Relaxed structures from a DFT study of an O vacancy near the interface of amorphous Al2O3 on amorphous In3GaZn2O8

They can include metastable forms and reference structures, such as a clean host or a free molecule. Learned potentials proposed many of the starting structures, and made any amorphous part.

A reaction's end (Al52Ga10HIn30O157Zn20, charge +1), relaxed in r2SCAN:
270
Lattice="11 0 0 0 11 0 0 0 26.1985" pbc="T T T"
O 0.349 10.105 0.207
O 7.556 9.514 0.261
In 8.238 3.56 0.406
O 5.437 7.17 0.383
In 2.548 3.741 0.644
Zn 3.626 0.344 0.741
Zn 6.949 0.286 0.785
O 9.178 5.24 0.992
Ga 5.705 5.321 0.993
O 6.042 3.268 1.115
In 3.428 7.47 1.107
O 1.3 7.76 1.142
In 9.41 9.135 1.096
O 3.844 5.23 1.403
In 0.068 6.052 1.409
Zn 0.051 2.398 1.622
O 9.182 2.254 1.692
O 3.281 9.686 1.727
O 3.31 2.032 1.899
Zn 1.345 9.754 1.962
O 1.028 3.971 2.254
O 5.866 0.144 2.398
O 9.453 7.507 2.408
O 0.872 0.797 2.577
O 8.869 10.534 2.59
In 5.377 2.152 2.744
O 6.498 5.74 2.683
Zn 8.437 5.753 2.728
O 3.922 7.263 3.152
Zn 4.125 5.174 3.413
Ga 10.339 0.092 3.539
Ga 2.364 1.549 3.476
Zn 8.877 2.71 3.532
O 0.566 6.502 3.602
O 0.256 9.438 3.64
In 4.253 9.446 3.585
O 7.168 1.961 3.951
O 9.419 4.504 3.995
Ga 10.193 7.729 4.125
In 7.251 10.702 4.143
O 4.727 3.508 4.161
O 6.138 8.927 4.185
O 3.516 0.34 4.294
In 0.638 4.424 4.296
Zn 2.305 7.099 4.297
O 10.038 1.497 4.636
In 6.401 6.893 4.585
O 2.66 5.266 4.819
O 1.759 2.568 4.892
O 8.527 7.118 5.003
O 2.938 8.683 5.239
Zn 1.179 9.476 5.387
In 6.278 2.86 5.632
O 8.813 10.146 5.587
O 6.828 4.979 5.668
O 10.836 8.078 5.903
O 6.312 0.481 5.995
Zn 4.281 0.496 6.062
In 8.938 4.961 6.052
In 3.066 3.897 6.25
O 0.1 4.815 6.288
O 5.148 6.915 6.283
In 9.112 1.023 6.491
Zn 1.136 1.567 6.516
O 4.466 2.38 6.615
O 8.097 2.93 6.77
In 8.857 8.383 6.856
O 1.198 10.629 6.882
Zn 0.363 6.535 7.067
In 3.851 8.213 7.145
Zn 5.832 5.441 7.32
O 10.586 1.907 7.553
O 4.267 10.276 7.634
O 9.336 6.382 7.651
O 2.071 2.802 7.766
O 1.759 7.71 7.891
O 7.135 8.716 8.003
In 6.397 10.727 8.013
O 4.116 4.704 8.085
Ga 0.9 9.423 8.211
O 8.316 0.521 8.416
In 3.944 2.497 8.718
O 10.141 9.08 8.753
O 5.898 1.664 8.939
In 7.748 2.728 8.884
O 6.781 4.77 8.917
In 0.314 2.944 9.145
Zn 8.608 5.521 9.238
O 4.322 7.97 9.25
O 9.402 3.794 9.759
O 1.758 9.604 9.849
In 3.888 10.079 9.846
Zn 2.239 7.439 9.858
In 6.516 8.091 9.91
O 3.164 1.056 10.066
In 4.747 5.165 10.06
In 9.193 0.006 10.211
O 6.017 10.133 10.25
Ga 10.115 7.951 10.28
O 8.452 7.121 10.389
O 10.763 1.29 10.465
O 1.754 3.628 10.453
O 0.486 6.81 10.628
Zn 1.389 0.347 10.717
O 4.561 3.212 10.725
O 7.91 1.62 10.938
Zn 5.925 1.703 10.952
O 3.152 6.249 11.135
O 5.965 6.421 11.167
O 9.829 9.4 11.482
Ga 2.938 2.585 11.583
In 1.387 5.192 11.892
O 3.712 9.432 11.94
In 9.213 2.838 11.997
Zn 7.826 6.279 12.118
In 4.485 7.414 12.343
O 2.002 1.13 12.408
Zn 5.572 10.268 12.51
O 5.184 1.136 12.631
O 10.783 3.966 12.605
O 7.888 4.44 12.643
O 6.291 8.498 12.656
O 2.814 3.903 12.877
Ga 9.928 8.733 13.218
O 9.959 1.338 13.47
O 8.691 7.365 13.484
In 2.413 9.473 13.533
Ga 0.774 1.329 13.75
O 0.655 8.251 13.681
O 3.415 7.644 14.06
Ga 5.79 1.845 14.2
Al 7.232 4.076 14.216
O 1.049 5.538 14.165
O 5.486 3.722 14.266
Al 0.068 4.103 14.328
O 7.573 2.316 14.357
Zn 3.652 4.246 14.481
In 7.229 8.572 14.54
O 6.165 10.425 14.603
O 1.304 10.8 14.646
O 9.322 9.692 14.685
O 0.981 2.728 14.922
Al 0.794 7.028 14.976
In 8.905 0.889 15.303
O 9.676 4.296 15.398
O 7.298 5.493 15.365
O 3.419 9.664 15.668
O 10.211 7.172 15.838
Al 4.958 10.612 15.834
O 4.956 1.403 15.855
O 4.069 5.753 15.903
Al 3.733 7.6 15.857
O 5.675 7.65 15.893
Al 8.991 5.854 15.966
O 1.997 7.015 16.245
Al 9.8 8.898 16.256
Al 1.878 10.51 16.317
O 3.074 3.541 16.395
Al 5.785 5.757 16.402
O 8.093 8.526 16.638
Al 1.374 2.653 16.717
Al 2.432 5.269 16.773
O 2.224 1.112 16.906
O 0.36 9.615 16.904
Al 4.554 2.742 17.017
O 0.782 4.42 17.072
O 10.689 2.056 17.232
O 5.761 4.06 17.243
Al 9.913 3.682 17.296
O 5.453 9.849 17.35
Al 6.543 8.241 17.444
O 8.907 5.213 17.623
O 8.164 2.861 17.659
O 6.605 6.366 17.927
O 3.924 7.735 17.891
Al 8.311 1.162 17.983
H 6.358 10.89 18.05
Al 7.325 4.357 18.099
O 2.624 10.174 18.167
Al 4.125 9.367 18.427
O 4.314 1.848 18.539
O 2.636 5.37 18.527
O 6.934 0.285 18.742
Al 0.881 9.588 18.671
Al 2.546 1.065 18.765
O 1.647 2.669 18.783
Al 1.151 4.443 19.113
Al 2.828 6.996 19.095
Al 10.939 1.913 19.22
O 10.298 3.61 19.163
O 6.739 8.513 19.198
O 9.407 0.91 19.326
O 1.42 8.02 19.266
O 10.211 9.132 19.276
O 0.884 0.268 19.417
O 0.09 5.843 19.463
Al 7.206 6.818 19.633
O 7.524 4.688 19.85
Al 9.471 5.086 19.889
Al 10.661 7.485 19.928
O 8.911 6.847 19.983
O 4.543 9.574 20.108
Al 4.82 1.682 20.221
Al 9.467 10.401 20.22
Al 6.383 9.939 20.294
O 3.229 0.877 20.583
O 3.545 6.821 20.714
O 1.839 4.386 20.928
O 6.034 6.393 20.9
O 5.807 2.953 21.011
O 7.995 10.109 21.018
O 5.828 0.533 21.135
O 0.444 1.984 21.11
Al 0.939 0.301 21.345
Al 6.239 4.671 21.287
O 1.892 9.799 21.453
Al 3.623 10.246 21.525
O 9.833 4.725 21.607
Al 2.92 5.526 21.726
O 0.056 7.485 21.663
O 10.381 10.541 21.693
Al 4.962 7.53 21.771
Al 1.306 3.13 22.044
O 6.139 8.872 21.983
Al 6.586 1.746 22.26
O 4.339 4.653 22.332
Al 1.591 8.212 22.383
Al 0.07 5.813 22.512
O 3.558 8.544 22.579
Al 7.572 9.63 22.642
O 8.201 2.399 22.679
O 7.193 4.908 22.829
O 1.849 6.402 22.826
O 2.716 2.469 22.98
Al 8.854 4.211 22.991
O 4.027 0.02 23.176
O 0.604 4.091 23.317
O 1.01 0.477 23.358
Al 10.453 10.107 23.381
O 7.043 0.162 23.489
Al 4.118 3.383 23.507
O 8.983 8.981 23.481
O 5.098 6.824 23.56
O 5.563 2.35 23.659
Al 2.645 0.893 23.797
O 9.757 5.926 23.762
O 0.71 8.89 23.866
Al 6.48 5.878 24.137
Al 4.091 8.143 24.216
Al 8.595 1.618 24.25
Al 5.427 10.968 24.29
Al 9.209 7.443 24.405
O 9.855 0.407 24.556
O 9.358 3.407 24.625
O 7.49 7.199 24.8
O 5.354 9.262 24.827
Al 0.093 3.866 24.967
Al 0.559 0.626 25.345
O 3.978 3.397 25.286
O 2.775 8.069 25.335
O 2.381 0.57 25.475
O 6.416 4.699 25.461
O 7.456 1.855 25.61
Al 5.68 2.654 25.561
Al 0.969 8.453 25.619
O 5.194 0.839 25.828
O 10.222 7.801 25.798
Al 6.509 8.309 25.798
O 0.532 2.353 25.86
O 1.001 4.991 25.97

A reaction's end (Al52Ga10HIn30O157Zn20, charge +1), relaxed in r2SCAN:
270
Lattice="11 0 0 0 11 0 0 0 26.1985" pbc="T T T"
O 0.334 10.036 0.217
O 7.539 9.44 0.265
In 8.22 3.503 0.392
O 5.425 7.098 0.377
In 2.547 3.697 0.622
Zn 3.623 0.306 0.747
Zn 6.93 0.221 0.775
O 9.173 5.186 0.97
Ga 5.697 5.255 0.977
O 6.02 3.213 1.103
In 3.429 7.421 1.119
In 9.401 9.089 1.101
O 1.3 7.705 1.167
O 3.835 5.18 1.399
In 0.065 5.996 1.422
Zn 0.052 2.369 1.636
O 9.182 2.225 1.687
O 3.273 9.649 1.728
O 3.3 2.005 1.886
Zn 1.339 9.716 1.968
O 1.025 3.945 2.265
O 5.856 0.11 2.397
O 9.447 7.458 2.406
O 0.873 0.764 2.59
O 8.862 10.508 2.582
In 5.356 2.118 2.748
O 6.495 5.695 2.668
Zn 8.431 5.709 2.702
O 3.957 7.238 3.155
Zn 4.134 5.158 3.408
Ga 2.359 1.535 3.475
Zn 8.879 2.715 3.518
Ga 10.322 0.069 3.552
O 0.573 6.482 3.61
O 0.238 9.412 3.627
In 4.279 9.452 3.563
O 7.167 1.959 3.923
O 9.424 4.503 3.998
Ga 10.196 7.704 4.117
In 7.267 10.707 4.146
O 4.73 3.495 4.164
O 6.151 8.933 4.203
O 3.572 0.366 4.273
In 0.646 4.409 4.313
Zn 2.317 7.091 4.279
O 10.042 1.511 4.614
In 6.41 6.888 4.553
O 2.666 5.262 4.816
O 1.782 2.565 4.894
O 8.531 7.13 5.004
O 2.934 8.701 5.191
Zn 1.173 9.477 5.371
In 6.309 2.874 5.611
O 8.862 10.184 5.564
O 6.842 4.991 5.659
O 10.842 8.083 5.894
Zn 4.325 0.518 6.045
O 6.367 0.519 6.003
In 8.949 4.993 6.056
In 3.12 3.899 6.233
O 5.134 6.895 6.229
O 0.101 4.84 6.297
In 9.146 1.061 6.492
Zn 1.168 1.591 6.534
O 4.516 2.39 6.628
O 8.109 2.968 6.772
In 8.883 8.418 6.831
O 1.169 10.655 6.847
Zn 0.374 6.559 7.074
In 3.868 8.226 7.08
Zn 5.852 5.466 7.308
O 10.605 2.005 7.525
O 4.321 10.273 7.58
O 9.342 6.425 7.656
O 2.113 2.836 7.762
O 1.768 7.757 7.859
O 7.151 8.771 7.929
In 6.43 10.792 8.028
O 4.162 4.718 8.091
Ga 0.892 9.467 8.196
O 8.352 0.574 8.424
In 3.996 2.55 8.727
O 10.141 9.15 8.771
In 7.771 2.797 8.877
O 5.947 1.722 9
O 6.795 4.894 8.955
In 0.366 3.036 9.118
O 4.387 7.952 9.156
Zn 8.651 5.609 9.279
O 9.429 3.865 9.738
Zn 2.227 7.522 9.819
In 6.543 8.067 9.785
O 1.776 9.646 9.812
In 3.905 10.052 9.77
O 3.28 1.028 9.949
In 4.772 5.288 10.061
In 9.271 0.125 10.22
O 6.032 10.081 10.244
Ga 10.111 8.084 10.341
O 10.885 1.352 10.391
O 1.795 3.816 10.406
O 8.471 7.205 10.439
O 0.477 6.929 10.615
Zn 1.539 0.463 10.657
O 4.582 3.311 10.753
O 7.951 1.728 10.925
Zn 5.953 1.863 11.039
O 3.177 6.376 11.066
O 5.987 6.578 11.237
O 9.821 9.538 11.53
Ga 2.938 2.88 11.61
In 9.218 2.998 11.932
In 1.383 5.4 11.873
O 3.657 9.49 11.916
Zn 7.834 6.476 12.247
O 2.138 1.357 12.311
Zn 5.527 10.341 12.271
In 4.469 7.497 12.384
O 10.833 4.039 12.484
O 5.452 1.136 12.741
O 7.93 4.589 12.685
O 2.874 4.205 12.869
O 6.105 8.714 12.981
O 10.056 1.418 13.312
Ga 9.904 8.991 13.322
Ga 0.876 1.466 13.613
O 8.593 7.698 13.566
In 2.487 9.511 13.659
O 0.613 8.449 13.752
O 0.875 5.748 14.006
O 3.332 7.564 14.041
O 5.57 3.652 14.244
Al 7.27 4.142 14.249
Al 0.037 4.248 14.206
Ga 5.987 1.73 14.396
O 7.745 2.433 14.515
Zn 3.801 4.339 14.459
O 1.371 10.996 14.604
O 1.036 2.908 14.742
In 7.141 8.896 14.727
O 9.409 9.969 14.857
Al 0.747 7.154 14.969
In 9.2 1.118 15.231
O 6.703 10.934 15.226
O 9.68 4.454 15.308
O 7.284 5.574 15.381
O 3.103 9.419 15.75
O 4.057 5.805 15.904
Al 8.979 5.967 15.949
O 10.167 7.306 15.851
Al 3.636 7.663 15.879
O 5.654 7.727 15.959
O 5.069 1.624 16.06
O 1.907 6.926 16.249
O 3.007 3.591 16.313
Al 1.856 10.547 16.31
Al 5.766 5.89 16.398
Al 9.781 8.998 16.358
Al 1.296 2.654 16.514
O 10.494 2.079 16.696
O 8.069 8.669 16.732
Al 5.957 0.305 16.818
Al 2.395 5.265 16.753
O 2.107 1.157 16.937
H 8.453 0.404 16.951
O 0.319 9.723 16.965
Al 4.494 2.96 17.058
O 0.73 4.342 17.091
Al 9.883 3.725 17.192
O 5.726 4.219 17.258
O 8.15 2.987 17.519
Al 6.518 8.28 17.526
O 5.437 9.808 17.526
O 8.948 5.29 17.59
O 6.655 6.416 17.936
O 3.851 7.707 17.924
Al 7.325 4.495 18.019
Al 8.129 1.427 18.239
O 2.576 10.246 18.263
O 6.449 0.999 18.468
O 4.1 2.136 18.548
O 2.596 5.314 18.515
Al 4.037 9.345 18.454
Al 0.859 9.605 18.716
Al 2.524 1.134 18.784
O 1.434 2.584 18.883
O 10.168 3.505 19.098
Al 1.127 4.379 19.086
Al 2.776 6.943 19.102
O 1.376 7.994 19.262
O 6.775 8.47 19.281
O 10.172 9.09 19.284
O 9.268 0.939 19.465
Al 10.863 1.9 19.532
O 0.069 5.76 19.469
O 0.74 0.232 19.567
Al 7.215 6.764 19.677
O 7.516 4.688 19.8
Al 5.106 1.54 19.887
Al 9.447 5.028 19.889
Al 10.655 7.43 19.93
O 8.919 6.793 20.039
O 4.487 9.333 20.194
Al 9.43 10.335 20.255
O 3.406 0.777 20.432
Al 6.283 9.673 20.491
O 3.484 6.728 20.719
O 5.919 2.825 20.925
O 1.797 4.303 20.938
O 5.989 6.323 20.896
O 7.962 9.965 21.034
O 5.895 0.385 21.055
O 0.349 1.919 21.293
Al 6.201 4.576 21.251
Al 0.833 0.207 21.465
O 1.873 9.777 21.498
Al 3.592 10.259 21.465
O 9.831 4.625 21.599
Al 2.9 5.426 21.724
O 0.077 7.415 21.664
Al 4.883 7.449 21.763
O 10.289 10.45 21.776
Al 1.308 3.082 22.099
O 6.134 8.738 22.086
Al 6.58 1.645 22.204
O 4.341 4.521 22.259
Al 1.607 8.134 22.409
Al 0.065 5.739 22.516
O 3.511 8.447 22.609
O 8.196 2.297 22.671
Al 7.589 9.533 22.691
O 7.174 4.819 22.796
O 1.844 6.305 22.842
O 2.696 2.36 22.979
Al 8.831 4.113 22.973
O 4.018 10.947 23.152
O 0.98 0.379 23.413
O 0.604 4.041 23.351
O 7.039 0.067 23.493
Al 4.121 3.269 23.461
O 8.972 8.876 23.544
Al 10.42 9.996 23.459
O 5.564 2.248 23.619
O 5.05 6.705 23.56
Al 2.633 0.791 23.813
O 9.741 5.84 23.757
O 0.701 8.794 23.891
Al 6.461 5.79 24.108
Al 4.076 8.044 24.229
Al 8.571 1.533 24.25
Al 5.413 10.888 24.277
Al 9.194 7.33 24.448
O 9.826 0.324 24.6
O 9.339 3.328 24.616
O 7.465 7.106 24.799
O 5.335 9.181 24.826
Al 0.064 3.811 24.985
O 3.976 3.329 25.245
Al 0.542 0.567 25.367
O 6.413 4.614 25.439
O 2.767 7.992 25.356
O 2.367 0.503 25.494
Al 5.671 2.588 25.54
O 7.437 1.786 25.611
Al 0.966 8.372 25.642
O 5.178 0.771 25.809
O 10.217 7.716 25.825
Al 6.497 8.233 25.793
O 0.519 2.297 25.87
O 0.987 4.937 25.977

A reaction's end (Al52Ga10HIn30O157Zn20, charge +1), relaxed in r2SCAN:
270
Lattice="11 0 0 0 11 0 0 0 26.1985" pbc="T T T"
O 0.321 10.031 0.168
O 7.611 9.539 0.26
In 8.146 3.55 0.376
O 5.406 7.182 0.376
In 2.535 3.687 0.674
Zn 3.654 0.29 0.755
O 9.218 5.132 0.978
Ga 5.67 5.308 0.985
Zn 7.527 0.417 1.12
O 5.998 3.219 1.096
In 3.401 7.45 1.127
O 1.275 7.705 1.145
In 9.427 9.025 1.109
O 3.812 5.213 1.392
In 0.091 5.957 1.454
O 9.023 2.107 1.613
Zn 10.947 2.276 1.662
O 3.253 9.657 1.734
O 3.281 1.995 1.882
Zn 1.309 9.756 1.966
O 5.976 0.161 2.333
O 0.945 3.868 2.252
O 9.449 7.41 2.4
O 8.866 10.515 2.538
O 0.824 0.715 2.621
O 6.489 5.717 2.649
Zn 8.419 5.689 2.692
In 5.34 2.105 2.752
O 3.94 7.235 3.155
Zn 4.145 5.175 3.409
Ga 2.338 1.491 3.456
Zn 8.865 2.71 3.486
O 0.576 6.439 3.603
O 0.21 9.356 3.612
In 4.248 9.423 3.582
Ga 10.247 10.98 3.705
O 7.16 1.981 3.938
O 9.407 4.491 3.979
Ga 10.199 7.658 4.118
O 3.643 0.39 4.236
O 4.732 3.51 4.159
O 6.14 8.935 4.178
In 7.215 10.717 4.157
In 0.63 4.36 4.323
Zn 2.314 7.069 4.312
O 10.036 1.556 4.595
In 6.404 6.902 4.57
O 2.647 5.235 4.79
O 1.796 2.537 4.87
O 8.53 7.138 5.003
O 2.944 8.691 5.191
Zn 1.17 9.43 5.355
O 8.959 10.214 5.426
In 6.32 2.913 5.614
O 6.828 5.017 5.66
O 10.853 8.048 5.889
Zn 4.349 0.526 6.042
O 6.426 0.518 6.029
In 8.941 5.011 6.049
In 3.15 3.874 6.188
O 0.085 4.804 6.314
O 5.146 6.952 6.269
In 9.079 1.085 6.468
Zn 1.205 1.523 6.476
O 4.547 2.387 6.631
O 8.131 3.009 6.788
In 8.903 8.435 6.825
O 1.291 10.607 6.817
Zn 0.387 6.536 7.096
In 3.87 8.285 7.114
Zn 5.843 5.496 7.315
O 10.65 1.792 7.52
O 9.352 6.442 7.645
O 4.313 10.345 7.628
O 2.112 2.814 7.702
O 1.785 7.763 7.857
O 7.176 8.815 7.939
O 4.163 4.711 8.098
In 6.422 10.823 8.069
Ga 0.909 9.471 8.185
O 8.334 0.633 8.448
In 3.965 2.572 8.728
O 10.156 9.162 8.76
In 7.75 2.812 8.894
O 6.821 4.872 8.946
O 5.898 1.74 9.028
In 0.334 2.995 8.988
Zn 8.652 5.639 9.249
O 4.35 8.05 9.228
O 9.485 3.906 9.725
Zn 2.335 7.552 9.792
In 6.558 8.125 9.812
O 1.774 9.708 9.815
In 3.891 10.167 9.831
O 3.174 1.152 10.083
In 4.856 5.246 10.052
In 9.173 0.125 10.303
Ga 10.161 8.088 10.316
O 6.031 10.146 10.291
O 1.757 3.646 10.352
O 10.756 1.454 10.487
O 0.56 6.939 10.54
O 8.517 7.21 10.453
Zn 1.37 0.441 10.665
O 4.558 3.327 10.819
O 7.929 1.821 10.973
Zn 5.962 1.927 11.055
O 3.226 6.315 11.071
O 6.025 6.549 11.221
Ga 2.91 2.67 11.56
In 1.421 5.292 11.584
O 9.918 9.46 11.621
In 9.374 3.091 11.823
O 3.68 9.502 11.961
Zn 7.861 6.406 12.172
In 4.495 7.519 12.322
Zn 5.593 10.352 12.335
O 2.013 1.206 12.382
O 10.806 4.42 12.612
O 7.922 4.52 12.624
O 5.26 1.169 12.71
O 6.23 8.645 12.836
O 2.621 4.016 12.861
O 9.943 1.47 13.295
Ga 9.968 8.755 13.344
Ga 0.739 1.303 13.65
In 2.454 9.465 13.644
O 8.683 7.417 13.692
O 0.662 8.156 13.816
O 5.44 3.733 14.147
Al 7.164 4.159 14.14
O 3.418 7.598 14.053
Zn 3.722 4.555 14.24
Ga 5.811 1.853 14.29
Al 0.218 4.247 14.281
O 7.558 2.487 14.62
In 7.179 8.682 14.63
O 1.229 10.839 14.646
O 0.88 2.714 14.837
O 9.425 9.813 14.836
O 6.663 10.765 14.78
O 1.366 5.425 14.88
In 8.879 0.924 15.021
Al 0.826 7.076 15.206
O 9.802 4.54 15.302
O 7.201 5.57 15.292
O 4.034 5.826 15.819
Al 8.894 5.976 15.842
O 3.184 9.521 15.759
Al 3.696 7.753 15.872
O 10.215 7.214 16.01
O 5.644 7.742 15.968
O 5.3 1.581 16.142
O 3.073 3.531 16.32
Al 1.804 10.484 16.331
Al 5.726 5.875 16.361
Al 9.763 8.932 16.396
Al 6.274 0.11 16.456
Al 1.518 2.684 16.46
O 2.025 7.166 16.466
Al 2.384 5.327 16.557
O 9.855 2.088 16.71
O 8.053 8.475 16.686
O 7.926 0.38 16.985
O 1.935 1.118 17.011
O 0.291 9.682 17.024
Al 4.504 2.864 17.097
Al 10.008 3.838 17.064
O 0.77 4.179 17.171
O 5.625 4.23 17.221
H 6.842 2.424 17.27
O 8.722 5.029 17.445
Al 6.496 8.255 17.547
O 5.589 9.956 17.57
Al 8.727 1.565 17.998
O 6.594 6.371 17.962
O 4.039 7.798 17.966
O 7.324 2.662 18.077
Al 7.135 4.494 18.146
O 2.574 10.223 18.287
O 2.675 5.343 18.389
Al 4.122 9.468 18.416
O 4.128 1.959 18.598
Al 0.867 9.539 18.77
Al 2.389 1.05 18.858
O 1.406 2.597 19.022
O 9.811 3.272 18.973
Al 2.876 6.976 19.017
Al 1.342 4.392 19.099
O 1.372 7.876 19.198
O 6.772 8.464 19.297
O 10.2 9.011 19.328
O 9.353 0.82 19.435
O 0.03 5.545 19.383
O 0.784 0.236 19.576
Al 10.834 1.904 19.653
Al 7.209 6.76 19.698
Al 10.679 7.294 19.849
O 7.438 4.7 19.887
Al 9.389 4.887 19.88
O 8.943 6.691 19.886
Al 4.735 1.672 20.237
O 4.472 9.481 20.17
Al 9.43 10.261 20.266
Al 6.265 9.728 20.468
O 3.184 0.815 20.639
O 3.498 6.759 20.694
O 5.945 0.519 20.856
O 1.883 4.314 20.942
O 5.997 6.379 20.943
O 5.732 2.918 21.035
O 7.941 9.973 21.033
O 0.34 1.933 21.362
Al 6.127 4.642 21.364
O 1.803 9.668 21.413
Al 0.882 0.203 21.491
O 9.822 4.577 21.58
O 0.061 7.315 21.585
Al 3.513 10.143 21.552
Al 2.906 5.495 21.751
Al 4.888 7.473 21.807
O 10.308 10.463 21.76
Al 1.335 3.104 22.128
O 6.076 8.817 22.064
Al 6.58 1.679 22.214
O 4.335 4.626 22.334
Al 1.537 8.107 22.388
Al 0.037 5.72 22.523
O 8.179 2.36 22.649
O 3.498 8.481 22.606
Al 7.547 9.568 22.693
O 7.147 4.884 22.852
O 1.825 6.328 22.854
O 2.724 2.43 23.024
Al 8.801 4.171 22.989
O 4.032 10.968 23.132
O 6.982 0.124 23.401
O 1.068 0.356 23.363
O 0.595 4.074 23.355
Al 10.397 10.011 23.442
Al 4.138 3.353 23.529
O 8.945 8.909 23.512
O 5.56 2.305 23.621
O 5.051 6.777 23.572
O 9.671 5.877 23.694
Al 2.681 0.845 23.846
O 0.649 8.774 23.847
Al 8.602 1.622 24.242
Al 6.459 5.879 24.174
Al 4.083 8.111 24.257
Al 5.421 10.935 24.299
Al 9.171 7.369 24.433
O 9.85 0.381 24.527
O 9.338 3.373 24.597
O 7.454 7.203 24.826
O 5.359 9.233 24.819
Al 0.066 3.808 25.01
O 3.989 3.398 25.286
O 2.749 8.048 25.338
Al 0.544 0.57 25.368
O 2.348 0.542 25.507
O 6.441 4.721 25.494
O 7.427 1.81 25.567
Al 5.637 2.535 25.583
Al 0.949 8.372 25.626
O 5.065 0.828 25.748
O 10.218 7.7 25.787
O 0.451 2.284 25.883
Al 6.511 8.347 25.861
O 1.006 4.932 25.974
